Relaxed structures from a DFT study of these cases:
- the reaction O-H* + Hf(MeCp)2Me(OMe) → O-Hf(MeCp)2(OMe)* + CH4 (Hf(MeCp)2Me(OMe) = methoxo(methyl)bis(methylcyclopentadienyl)hafnium) on amorphous SiO2 with 4.1 OH per nm²
- the reaction O-H* + Hf(MeCp)2Me(OMe) → O-Hf(MeCp)2Me* + MeOH (Hf(MeCp)2Me(OMe) = methoxo(methyl)bis(methylcyclopentadienyl)hafnium) on amorphous SiO2 with 4.1 OH per nm²
- methoxo(methyl)bis(methylcyclopentadienyl)hafnium adsorbed on amorphous SiO2 with 4.1 OH per nm²

They can include metastable forms and reference structures, such as a clean host or a free molecule. Learned potentials proposed many of the starting structures, and made any amorphous part.

A slab (C13H28HfO61Si29), relaxed in r2SCAN+rVV10 with the first 34 atoms held:
132
Lattice="12.0481 0 0 -0.1842 12.0409 0 0 0 32.5" pbc="T T F"
H 6.495 8.504 6
H 1.397 2.37 6.221
H 5.891 4.253 6.189
H 11.44 11.547 6.236
O 0.269 11.59 6.618
O 0.771 2.226 6.933
O 8.161 3.645 7.092
H 10.634 4.226 7.212
Si 6.606 3.958 7.436
Si 6.571 8.685 7.449
Si 0.771 0.764 7.654
O 7.192 10.182 7.744
H 2.94 4.14 7.884
Si 9.444 3.98 8.027
O 5.941 2.668 8.148
O 7.549 7.546 8.092
O 5.076 8.57 8.086
O 2.237 0.405 8.21
O 6.488 5.182 8.481
O 9.145 0.083 8.704
O 11.695 0.874 8.784
O 9.067 5.368 8.81
O 3.884 10.753 8.875
O 9.703 2.679 8.951
Si 7.654 6.183 8.968
Si 7.948 10.878 9
Si 3.326 0.06 9.346
Si 10.2 1.178 9.301
Si 4.285 9.267 9.312
O 8.806 9.659 9.647
O 2.968 8.441 9.835
O 6.863 11.426 10.101
O 5.329 9.28 10.562
O 2.308 11.819 10.685
Si 3.026 4.299 9.329
O 3.034 5.895 9.452
O 4.469 1.163 9.659
Si 5.364 2.51 9.662
O 4.393 3.746 9.992
O 1.818 3.596 10.149
O 7.318 6.424 10.533
Si 2.852 7.018 10.569
O 6.544 2.593 10.779
O 10.353 1.099 10.904
Si 9.195 9.475 11.219
O 1.403 6.774 11.257
O 11.74 3.284 11.531
O 10.664 10.026 11.536
O 4.133 7.03 11.579
O 9.044 3.184 11.738
Si 1.309 3.323 11.665
O 9.005 7.959 11.712
Si 7.103 11.488 11.702
Si 10.46 2.382 11.901
Si 4.962 8.399 11.913
Si 7.622 2.428 11.976
Si 7.661 7.081 11.963
Si 2.003 0.285 12.141
O 7.97 0.851 12.068
O 8.159 10.346 12.105
O 1.954 1.921 12.211
O 0.323 11.804 12.402
O 6.407 7.986 12.499
O 1.7 4.585 12.635
Si 1.178 6.134 12.74
O 5.848 11.309 12.703
O 3.977 9.259 12.857
Si 11.379 10.627 12.859
O 7.953 6.03 13.148
O 2.766 11.628 13.265
O 10.71 1.884 13.407
O 11.725 6.143 13.354
O 7.107 2.798 13.46
O 0.155 9.374 13.46
O 1.951 7.234 13.67
H 4.376 2.672 13.927
O 10.286 11.312 13.881
Si 3.368 10.279 13.957
H 5.816 4.934 14.081
Si 1.147 8.472 14.383
H 8.003 10.352 14.411
Si 5.958 11.269 14.351
Si 10.276 0.782 14.505
C 4.167 3.518 14.566
C 4.926 4.717 14.651
Si 8.302 6.365 14.716
O 9.733 7.139 14.754
O 7.143 10.265 14.84
O 6.258 0.73 14.883
O 8.769 1.195 14.941
Si 7.317 1.946 14.852
Si 11.233 6.553 14.876
O 2.28 9.509 14.885
O 4.577 10.691 14.937
H 1.142 2.85 14.953
H 7.065 8.206 15.172
H 2.329 1.612 15.389
C 3.065 3.623 15.443
O 7.16 7.272 15.413
O 0.18 7.723 15.449
O 8.542 5.004 15.546
C 1.979 2.619 15.62
C 4.321 5.549 15.607
H 7.876 4.292 15.724
O 11.267 0.808 15.782
O 11.289 5.274 15.866
H 4.68 6.521 15.909
O 6.994 2.957 16.046
H 10.407 4.877 15.966
C 3.182 4.862 16.118
H 11.372 1.636 16.255
H 1.602 2.623 16.645
Hf 5.176 3.54 16.879
H 2.485 5.237 16.855
O 4.427 1.794 17.17
H 3.092 0.322 17.674
H 4.617 11.902 17.722
H 6.893 6.048 17.793
C 4.098 0.675 17.927
H 8.888 4.226 17.906
H 8.456 2.566 18.337
C 6.361 5.25 18.292
H 4.3 6.074 18.486
C 8.354 3.612 18.629
C 6.921 4.017 18.721
C 4.991 5.264 18.657
H 4.126 0.895 19.003
C 5.881 3.258 19.295
C 4.687 4.025 19.26
H 3.719 3.711 19.623
H 8.839 3.74 19.6
H 5.981 2.255 19.683
